Relaxed structures from a DFT study of the N vacancy at the threading mixed (a+c) dislocation in GaN (P63mc)

They can include metastable forms and reference structures, such as a clean host or a free molecule. Learned potentials proposed many of the starting structures, and made any amorphous part.

The defect in the dipole's cell (Ga336N335, charge +1), relaxed in r2SCAN:
671
Lattice="19.2073 -19.3712 2.4399 18.9034 19.3712 -3.2153 0 0 10.3674" pbc="T T T"
N 16.957 11.993 -1.869
N 21.72 9.212 -1.77
N 20.173 11.983 -1.757
N 23.342 11.992 -1.789
N 15.474 14.844 -1.818
N 18.725 14.769 -1.662
Ga 13.683 10.153 -1.553
N 21.92 14.761 -1.637
Ga 28.053 7.472 -1.465
N 17.444 17.574 -1.451
Ga 26.458 10.167 -1.357
N 20.622 17.535 -1.436
Ga 16.9 10.113 -1.277
Ga 15.343 12.941 -1.323
Ga 24.93 7.423 -1.184
Ga 23.309 10.157 -1.172
Ga 24.942 12.915 -1.18
Ga 26.655 4.72 -1.099
Ga 18.558 7.347 -1.139
Ga 21.771 7.386 -1.078
Ga 20.123 10.131 -1.146
Ga 18.578 12.897 -1.13
Ga 21.779 12.905 -1.088
Ga 17.156 15.7 -1.006
Ga 20.351 4.612 -0.908
Ga 23.535 4.648 -0.928
Ga 20.361 15.671 -0.941
Ga 28.601 2.098 -0.79
Ga 35.314 0.987 -0.653
Ga 25.461 1.914 -0.682
Ga 19.081 18.453 -0.72
Ga 32.185 1.272 -0.641
Ga 19.146 1.824 -0.619
Ga 22.305 1.867 -0.625
Ga 30.303 -0.509 -0.497
N 32.513 4.769 -0.399
Ga 21.062 -0.926 -0.292
Ga 24.22 -0.889 -0.32
Ga 27.354 -0.804 -0.341
N 7.072 4.638 -0.283
Ga 34.144 3.809 -0.171
Ga 12.848 0.539 -0.126
N 10.349 4.572 -0.114
N 8.86 7.393 -0.065
Ga 26.216 -3.636 0.02
Ga 9.877 0.841 0.03
Ga 3.556 0.918 0.045
Ga 6.724 0.911 0.036
N 31.326 -4.4 0.129
N 10.525 10.203 0.097
Ga 29.497 -3.582 0.243
N 12.12 7.32 0.218
Ga 16.797 -3.793 0.32
Ga 5.436 3.693 0.26
Ga 8.648 3.661 0.329
N 13.715 4.406 0.4
N 29.58 4.813 0.366
N 13.726 10.174 0.42
Ga 7.207 6.465 0.451
N 28.006 7.468 0.475
Ga 11.924 3.572 0.556
Ga 10.427 6.408 0.638
N 15.335 7.278 0.59
N 26.417 10.181 0.588
N 15.377 12.966 0.645
Ga 31.279 -6.31 0.73
N 12.204 -4.761 0.73
N 16.922 10.12 0.689
Ga 15.404 -6.574 0.838
Ga 31.216 4.071 0.795
N 26.626 4.686 0.842
N 18.576 7.328 0.825
N 24.911 7.414 0.762
N 20.123 10.133 0.811
N 23.289 10.164 0.778
N 18.575 12.917 0.83
N 24.898 12.944 0.769
N 10.643 -7.422 0.893
N 17.14 4.502 0.931
N 21.775 7.372 0.876
Ga 12.084 9.197 0.864
N 21.754 12.927 0.866
N 33.476 -1.656 0.998
N 23.544 4.62 1.023
Ga 13.676 6.283 1.016
Ga 29.631 6.627 0.97
N 17.131 15.73 0.955
N 20.322 15.704 1.016
Ga 13.856 -9.247 1.081
N 20.378 4.579 1.053
Ga 28.029 9.282 1.088
Ga 13.702 12.043 1.071
N 7.554 -7.388 1.243
Ga 13.848 -4.05 1.19
Ga 33.122 -3.545 1.242
N 28.64 2.021 1.153
Ga 15.283 9.166 1.188
N 19.032 18.493 1.234
Ga 12.279 -6.571 1.341
N 9.223 -4.66 1.27
N 35.329 1.036 1.307
N 32.208 1.348 1.289
N 19.175 1.779 1.34
N 22.34 1.833 1.331
N 25.498 1.875 1.273
Ga 26.518 6.534 1.344
Ga 16.94 11.976 1.347
N 30.296 -0.551 1.416
N 16.016 1.632 1.355
Ga 16.96 6.397 1.406
Ga 18.518 9.196 1.405
Ga 24.888 9.25 1.355
Ga 23.344 11.992 1.445
Ga 15.459 14.792 1.388
Ga 10.696 -9.216 1.519
N 6.158 -4.609 1.497
Ga 28.22 3.851 1.478
Ga 23.385 6.48 1.531
Ga 21.725 9.224 1.46
Ga 20.162 11.976 1.469
N 11.199 -1.981 1.565
N 24.25 -0.926 1.634
N 27.377 -0.855 1.608
Ga 15.62 3.504 1.594
Ga 20.201 6.449 1.553
Ga 18.705 14.745 1.559
Ga 21.903 14.746 1.592
N 8.053 -1.848 1.683
N 14.764 -1.367 1.705
N 17.909 -1.058 1.725
N 21.089 -0.965 1.665
Ga 35.144 -0.846 1.733
Ga 18.822 3.651 1.749
Ga 25.152 3.736 1.696
Ga 9.164 -6.495 1.787
N 4.889 -1.833 1.757
N 12.833 0.571 1.804
Ga 22.01 3.699 1.775
N 34.129 3.885 1.774
Ga 17.424 17.539 1.774
Ga 20.596 17.514 1.791
Ga 10.829 -3.818 1.852
N 23.04 -3.712 1.945
Ga 32.117 -0.569 1.868
N 19.88 -3.749 2.022
N 26.247 -3.676 1.981
N 3.58 0.942 2.001
N 6.748 0.94 1.991
N 9.893 0.883 1.982
Ga 23.967 0.948 2.05
Ga 27.143 1.029 1.984
Ga 30.318 1.436 1.992
N 23.06 -14.727 2.12
Ga 7.764 -3.705 2.135
Ga 17.674 0.828 2.107
Ga 20.809 0.91 2.082
Ga 33.832 2.039 2.099
N 19.888 -14.721 2.186
N 24.825 -11.972 2.25
N 21.628 -6.486 2.189
N 24.821 -6.462 2.17
N 29.509 -3.569 2.182
N 5.462 3.718 2.218
N 21.628 -11.98 2.268
N 23.271 -9.226 2.26
N 26.489 -9.202 2.318
N 28.06 -6.406 2.319
N 16.775 -3.88 2.257
Ga 4.629 -3.692 2.253
Ga 29.034 -1.685 2.338
Ga 14.654 0.576 2.251
N 8.681 3.698 2.292
N 16.774 -14.645 2.381
N 18.474 -11.962 2.431
N 20.096 -9.243 2.36
N 18.479 -6.534 2.376
Ga 19.559 -1.884 2.442
Ga 22.719 -1.842 2.385
Ga 25.878 -1.796 2.375
Ga 12.876 -1.397 2.407
Ga 9.701 -1.001 2.386
Ga 6.515 -0.93 2.449
N 7.231 6.486 2.412
Ga 19.589 -18.448 2.514
Ga 16.393 -2.033 2.535
Ga 3.342 -0.924 2.484
N 11.959 3.596 2.514
N 16.94 -9.25 2.625
N 31.113 3.721 2.597
N 10.464 6.428 2.605
Ga 21.465 -15.684 2.718
N 31.345 -6.299 2.705
Ga 21.495 -4.623 2.69
Ga 24.67 -4.588 2.664
Ga 11.561 1.699 2.714
Ga 2.032 1.847 2.727
Ga 5.203 1.849 2.708
Ga 8.379 1.816 2.723
Ga 18.324 -15.671 2.83
Ga 23.219 -12.91 2.85
N 15.334 -11.931 2.764
Ga 23.239 -7.374 2.843
N 15.344 -6.554 2.777
Ga 27.923 -4.508 2.789
N 12.12 9.193 2.837
Ga 20.06 -12.917 2.938
Ga 21.698 -10.154 2.937
Ga 24.874 -10.13 2.909
Ga 26.442 -7.334 2.897
Ga 18.392 -4.68 2.861
Ga 7.094 4.611 2.939
Ga 32.7 4.705 2.911
N 29.577 6.498 2.903
Ga 28.084 -10.119 3.034
N 13.791 -9.231 3.022
Ga 20.092 -7.407 2.952
N 13.729 -3.775 3.009
N 13.739 6.295 2.994
N 27.984 9.228 3.028
N 13.721 12.059 3.044
Ga 18.555 -10.157 3.121
Ga 29.678 -7.282 3.137
Ga 10.357 4.528 3.099
Ga 16.941 -12.874 3.182
N 12.204 -11.884 3.23
Ga 16.972 -7.434 3.24
N 33.114 -3.527 3.198
Ga 8.85 7.374 3.152
N 15.313 9.167 3.16
N 12.217 -6.522 3.281
Ga 15.32 -4.716 3.333
N 26.468 6.485 3.286
N 24.862 9.228 3.302
Ga 10.49 10.184 3.309
N 16.96 11.99 3.314
Ga 31.372 -4.443 3.359
N 28.15 3.766 3.413
N 16.987 6.378 3.372
Ga 12.081 7.291 3.428
N 18.533 9.192 3.366
N 21.719 9.214 3.414
N 20.173 11.985 3.427
N 23.341 11.993 3.395
N 15.485 14.831 3.359
Ga 15.418 -10.134 3.458
N 10.642 -9.201 3.459
N 15.546 3.52 3.529
N 20.193 6.426 3.511
N 23.354 6.447 3.482
N 18.723 14.773 3.522
N 21.919 14.763 3.547
Ga 13.831 -12.798 3.6
N 25.096 3.683 3.644
Ga 13.758 4.415 3.639
Ga 29.794 4.701 3.639
Ga 13.682 10.153 3.63
Ga 13.844 -7.435 3.679
N 9.106 -6.46 3.731
N 35.096 -0.812 3.685
N 18.779 3.622 3.707
N 21.964 3.657 3.73
Ga 28.07 7.435 3.715
N 20.614 17.54 3.748
N 17.427 17.584 3.735
N 10.735 -3.737 3.788
N 32.098 -0.522 3.812
Ga 15.301 7.283 3.801
Ga 26.463 10.157 3.828
Ga 12.275 -10.092 3.891
N 27.069 0.969 3.941
N 30.22 1.307 3.91
Ga 16.901 10.111 3.907
Ga 15.346 12.932 3.861
Ga 12.351 -4.721 3.976
N 20.756 0.861 4.035
N 23.904 0.895 4.004
Ga 18.557 7.347 4.045
Ga 24.929 7.424 4.001
Ga 20.122 10.132 4.037
Ga 23.309 10.157 4.012
Ga 24.943 12.913 4.004
Ga 10.712 -7.407 4.139
N 7.698 -3.659 4.081
N 17.625 0.789 4.057
N 33.812 2.117 4.051
Ga 17.092 4.553 4.144
Ga 26.641 4.72 4.09
Ga 21.769 7.387 4.105
Ga 18.578 12.899 4.053
Ga 21.779 12.907 4.096
N 4.577 -3.654 4.205
Ga 33.457 -1.722 4.188
N 14.617 0.55 4.184
Ga 17.154 15.703 4.179
Ga 20.359 15.674 4.243
N 22.67 -1.893 4.339
N 25.835 -1.852 4.331
N 28.973 -1.772 4.3
N 12.823 -1.324 4.343
N 9.642 -0.951 4.345
Ga 20.347 4.613 4.276
Ga 23.526 4.648 4.256
N 19.509 -1.937 4.396
N 3.289 -0.884 4.439
N 6.456 -0.885 4.405
Ga 28.564 2.081 4.39
N 19.61 -18.419 4.471
Ga 7.58 -7.385 4.486
Ga 9.254 -4.686 4.514
N 16.391 -2.111 4.486
Ga 35.292 0.988 4.532
Ga 32.112 1.38 4.485
Ga 25.45 1.911 4.494
Ga 19.071 18.457 4.465
N 21.447 -4.663 4.642
N 24.645 -4.622 4.624
Ga 30.327 -0.533 4.616
Ga 15.989 1.71 4.577
Ga 19.143 1.823 4.564
Ga 22.3 1.866 4.557
N 21.485 -15.662 4.672
Ga 6.152 -4.622 4.732
N 11.497 1.782 4.672
N 1.977 1.885 4.682
N 5.156 1.888 4.663
N 8.337 1.864 4.68
N 18.334 -15.642 4.779
N 23.23 -12.893 4.804
N 23.221 -7.388 4.798
N 18.316 -4.737 4.806
N 27.919 -4.558 4.757
Ga 11.147 -2.068 4.798
Ga 27.358 -0.812 4.834
N 32.574 4.811 4.829
N 20.054 -12.901 4.888
N 21.684 -10.151 4.888
N 24.881 -10.125 4.867
N 20.047 -7.427 4.899
N 26.449 -7.348 4.861
Ga 8.022 -1.882 4.91
Ga 14.734 -1.283 4.943
Ga 17.886 -0.996 4.947
Ga 21.061 -0.927 4.892
Ga 24.219 -0.891 4.862
N 7.073 4.638 4.901
N 28.111 -10.116 5
Ga 4.862 -1.854 4.985
N 16.912 -12.853 5.12
N 18.52 -10.157 5.065
N 29.718 -7.294 5.111
Ga 12.848 0.539 5.059
Ga 34.175 3.827 5.064
N 10.349 4.573 5.07
N 8.861 7.393 5.119
Ga 18.076 -17.502 5.233
N 16.903 -7.464 5.182
Ga 23.012 -3.681 5.172
Ga 26.212 -3.64 5.203
Ga 9.877 0.841 5.214
Ga 3.554 0.918 5.23
Ga 6.723 0.911 5.22
Ga 23.099 -14.754 5.349
N 15.202 -4.808 5.271
N 31.323 -4.401 5.309
Ga 19.864 -3.71 5.255
N 10.526 10.203 5.281
Ga 19.947 -14.754 5.421
N 15.361 -10.151 5.397
Ga 21.626 -6.462 5.422
Ga 24.801 -6.437 5.396
Ga 29.48 -3.571 5.41
Ga 5.436 3.693 5.444
N 12.12 7.32 5.402
N 13.77 -12.84 5.537
Ga 21.66 -11.991 5.501
Ga 24.837 -11.981 5.476
Ga 23.276 -9.218 5.489
Ga 26.474 -9.199 5.54
Ga 28.021 -6.391 5.539
Ga 16.794 -3.796 5.504
Ga 8.648 3.661 5.513
Ga 16.85 -14.701 5.606
Ga 20.123 -9.235 5.597
N 13.767 -7.475 5.619
Ga 18.499 -6.506 5.616
N 13.714 4.406 5.584
N 29.731 4.668 5.607
Ga 7.208 6.465 5.635
N 13.727 10.172 5.603
Ga 18.53 -11.981 5.672
Ga 11.924 3.572 5.74
N 28.037 7.424 5.654
N 12.208 -10.139 5.829
Ga 10.427 6.408 5.822
N 15.335 7.278 5.774
N 26.429 10.164 5.772
N 15.377 12.966 5.83
Ga 16.989 -9.259 5.866
Ga 31.276 -6.31 5.908
N 12.202 -4.769 5.914
N 24.923 7.406 5.948
N 16.923 10.119 5.873
Ga 15.407 -11.962 6
Ga 15.401 -6.581 6.023
N 26.647 4.674 6.033
N 18.577 7.328 6.009
Ga 12.084 9.197 6.048
N 20.125 10.132 5.995
N 23.293 10.16 5.963
N 18.576 12.916 6.013
N 21.756 12.925 6.05
N 24.903 12.938 5.952
N 10.645 -7.437 6.078
Ga 31.388 3.862 6.084
N 17.14 4.502 6.115
Ga 29.672 6.538 6.093
N 21.778 7.371 6.06
N 17.132 15.728 6.139
N 33.467 -1.679 6.162
N 20.379 4.579 6.237
N 23.549 4.619 6.209
Ga 13.676 6.283 6.199
N 20.323 15.703 6.2
Ga 13.85 -9.262 6.269
N 28.606 1.969 6.345
Ga 28.044 9.25 6.26
Ga 13.704 12.039 6.255
N 7.555 -7.394 6.429
Ga 13.845 -4.059 6.373
Ga 33.115 -3.6 6.388
N 31.943 1.939 6.357
Ga 15.284 9.165 6.372
N 19.035 18.493 6.418
Ga 12.294 -11.928 6.48
Ga 12.277 -6.579 6.526
N 9.224 -4.666 6.454
N 35.247 1.048 6.499
N 16.015 1.633 6.539
N 19.173 1.779 6.524
N 22.335 1.833 6.514
N 25.483 1.871 6.453
Ga 26.535 6.524 6.525
Ga 24.894 9.244 6.537
Ga 16.941 11.975 6.532
N 30.335 -0.571 6.567
Ga 28.256 3.822 6.615
Ga 16.961 6.397 6.589
Ga 18.519 9.196 6.589
Ga 21.728 9.223 6.644
Ga 23.347 11.989 6.628
Ga 15.459 14.793 6.577
Ga 10.7 -9.237 6.701
N 6.158 -4.61 6.681
N 11.199 -1.983 6.748
Ga 20.203 6.449 6.737
Ga 23.39 6.478 6.714
Ga 20.163 11.975 6.653
Ga 18.706 14.743 6.743
N 21.089 -0.965 6.849
N 24.25 -0.925 6.818
N 27.377 -0.855 6.788
Ga 15.62 3.504 6.778
Ga 21.904 14.745 6.776
N 4.886 -1.832 6.941
N 8.052 -1.849 6.867
N 14.764 -1.365 6.89
N 17.909 -1.057 6.909
Ga 35.123 -0.841 6.92
Ga 18.823 3.652 6.932
Ga 25.162 3.734 6.875
Ga 9.166 -6.503 6.971
Ga 10.829 -3.821 7.036
N 12.832 0.569 6.988
Ga 22.013 3.699 6.959
N 34.109 3.923 7.012
Ga 17.433 17.535 6.958
Ga 20.599 17.513 6.975
N 23.039 -3.712 7.128
Ga 32.045 -0.912 7.131
Ga 30.252 1.299 7.132
N 18.015 -17.458 7.19
N 19.88 -3.748 7.206
N 26.244 -3.677 7.165
N 3.571 0.943 7.186
N 6.745 0.939 7.175
N 9.891 0.882 7.166
Ga 23.959 0.948 7.234
Ga 27.111 1.024 7.175
N 23.061 -14.727 7.304
Ga 7.765 -3.708 7.319
N 29.497 -3.55 7.347
Ga 17.673 0.829 7.291
Ga 20.806 0.91 7.266
Ga 33.756 2.087 7.272
N 19.893 -14.72 7.37
N 24.826 -11.971 7.434
N 23.272 -9.226 7.443
N 21.629 -6.486 7.373
N 24.821 -6.462 7.353
N 16.775 -3.879 7.441
Ga 4.629 -3.693 7.437
Ga 14.653 0.577 7.435
N 5.459 3.718 7.402
N 21.629 -11.98 7.451
N 20.098 -9.242 7.543
N 26.489 -9.201 7.502
N 28.062 -6.403 7.504
Ga 29.003 -1.691 7.528
N 8.679 3.697 7.476
N 16.787 -14.641 7.551
N 18.479 -11.959 7.615
N 18.479 -6.533 7.559
Ga 19.559 -1.883 7.625
Ga 22.718 -1.843 7.568
Ga 25.874 -1.801 7.558
Ga 12.878 -1.4 7.591
Ga 9.702 -1.003 7.569
Ga 6.515 -0.931 7.633
N 7.231 6.486 7.595
Ga 19.584 -18.449 7.7
Ga 16.393 -2.033 7.718
Ga 3.339 -0.924 7.669
N 11.958 3.595 7.698
N 16.942 -9.246 7.808
Ga 24.669 -4.589 7.849
N 10.464 6.428 7.788
Ga 21.467 -15.685 7.903
N 15.337 -11.92 7.941
N 31.347 -6.302 7.887
Ga 21.495 -4.623 7.874
Ga 11.56 1.698 7.898
Ga 2.019 1.848 7.91
Ga 5.199 1.849 7.891
Ga 8.377 1.816 7.907
Ga 18.328 -15.669 8.012
Ga 23.22 -12.91 8.034
Ga 23.239 -7.374 8.027
N 15.342 -6.553 7.961
Ga 18.392 -4.679 8.044
Ga 27.926 -4.505 7.97
Ga 32.462 4.763 8.023
N 29.575 6.568 8.038
N 12.12 9.194 8.021
Ga 20.061 -12.916 8.123
Ga 21.698 -10.153 8.121
Ga 24.875 -10.129 8.093
Ga 20.092 -7.406 8.136
Ga 26.443 -7.333 8.081
Ga 7.093 4.611 8.123
Ga 28.085 -10.119 8.218
N 13.789 -9.232 8.207
N 13.727 -3.775 8.191
N 13.739 6.296 8.178
N 27.982 9.246 8.204
N 13.722 12.06 8.228
Ga 18.556 -10.154 8.304
Ga 29.678 -7.283 8.322
Ga 10.356 4.528 8.283
Ga 8.849 7.374 8.335
N 15.313 9.167 8.344
Ga 16.941 -12.869 8.358
N 12.215 -11.891 8.414
Ga 16.972 -7.431 8.423
N 33.116 -3.529 8.358
N 12.214 -6.523 8.465
Ga 15.319 -4.714 8.517
N 26.48 6.485 8.471
N 24.864 9.227 8.485
Ga 10.491 10.185 8.493
Ga 15.419 -10.132 8.64
N 10.642 -9.207 8.64
Ga 31.398 -4.461 8.561
N 28.198 3.764 8.554
N 16.988 6.378 8.556
Ga 12.081 7.291 8.611
N 18.532 9.193 8.55
N 15.548 3.52 8.713
N 20.194 6.426 8.694
N 23.359 6.445 8.665
Ga 13.842 -12.803 8.798
N 25.115 3.684 8.825
Ga 13.759 4.415 8.823
Ga 29.689 4.867 8.833
Ga 13.842 -7.436 8.862
N 9.106 -6.464 8.913
N 35.103 -0.813 8.868
N 18.783 3.622 8.891
N 21.972 3.657 8.914
N 10.734 -3.738 8.971
N 32.084 -0.589 8.981
Ga 15.302 7.284 8.985
Ga 12.273 -10.101 9.07
N 27.096 0.988 9.132
N 30.301 1.381 9.077
Ga 12.351 -4.722 9.16
N 17.627 0.791 9.24
N 20.76 0.863 9.219
N 23.915 0.899 9.19
N 33.804 2.092 9.217
Ga 10.711 -7.413 9.321
N 7.698 -3.66 9.265
Ga 17.094 4.553 9.328
N 4.579 -3.657 9.388
Ga 33.494 -1.733 9.423
N 14.617 0.551 9.368
N 22.671 -1.891 9.522
N 25.837 -1.846 9.513
N 28.97 -1.742 9.472
N 12.824 -1.325 9.527
N 9.643 -0.952 9.528
N 19.51 -1.936 9.58
N 3.29 -0.885 9.622
N 6.457 -0.886 9.588
N 19.582 -18.413 9.658
Ga 7.585 -7.395 9.667
Ga 9.254 -4.689 9.697
N 16.393 -2.109 9.669
N 21.449 -4.661 9.826
N 24.649 -4.619 9.808
Ga 15.99 1.711 9.761
N 5.157 1.888 9.846
N 21.477 -15.661 9.857
Ga 6.154 -4.626 9.915
N 27.928 -4.549 9.942
N 11.497 1.782 9.856
N 1.98 1.885 9.864
N 8.338 1.864 9.864
N 18.312 -15.633 9.963
N 23.229 -12.893 9.988
N 23.223 -7.387 9.981
N 26.451 -7.345 10.045
N 18.318 -4.734 9.989
Ga 11.147 -2.069 9.982
N 20.052 -12.901 10.072
N 21.684 -10.151 10.072
N 24.882 -10.124 10.051
N 20.049 -7.425 10.083
Ga 8.023 -1.883 10.093
Ga 14.735 -1.282 10.126
Ga 17.887 -0.995 10.131
N 18.522 -10.152 10.248
N 28.111 -10.116 10.184
Ga 4.863 -1.856 10.168
N 16.911 -12.841 10.3
N 29.72 -7.292 10.295
Ga 18.042 -17.49 10.413
N 16.905 -7.458 10.366
Ga 19.866 -3.708 10.439
Ga 23.014 -3.679 10.356
Ga 23.095 -14.754 10.532
N 15.204 -4.801 10.454
Ga 19.936 -14.755 10.604
N 15.365 -10.14 10.582
Ga 21.627 -6.46 10.605
Ga 24.803 -6.435 10.58
N 13.766 -12.773 10.744
Ga 21.659 -11.991 10.684
Ga 24.836 -11.981 10.659
Ga 23.277 -9.217 10.673
Ga 26.475 -9.198 10.724
Ga 28.024 -6.389 10.723
Ga 16.832 -14.679 10.809
Ga 20.125 -9.233 10.781
N 13.77 -7.462 10.802
Ga 18.502 -6.503 10.8
Ga 18.53 -11.976 10.853
N 12.204 -10.097 11.009
Ga 16.993 -9.253 11.049
Ga 15.414 -11.95 11.189
Ga 12.291 -11.871 11.656
N 18.02 -17.455 12.365
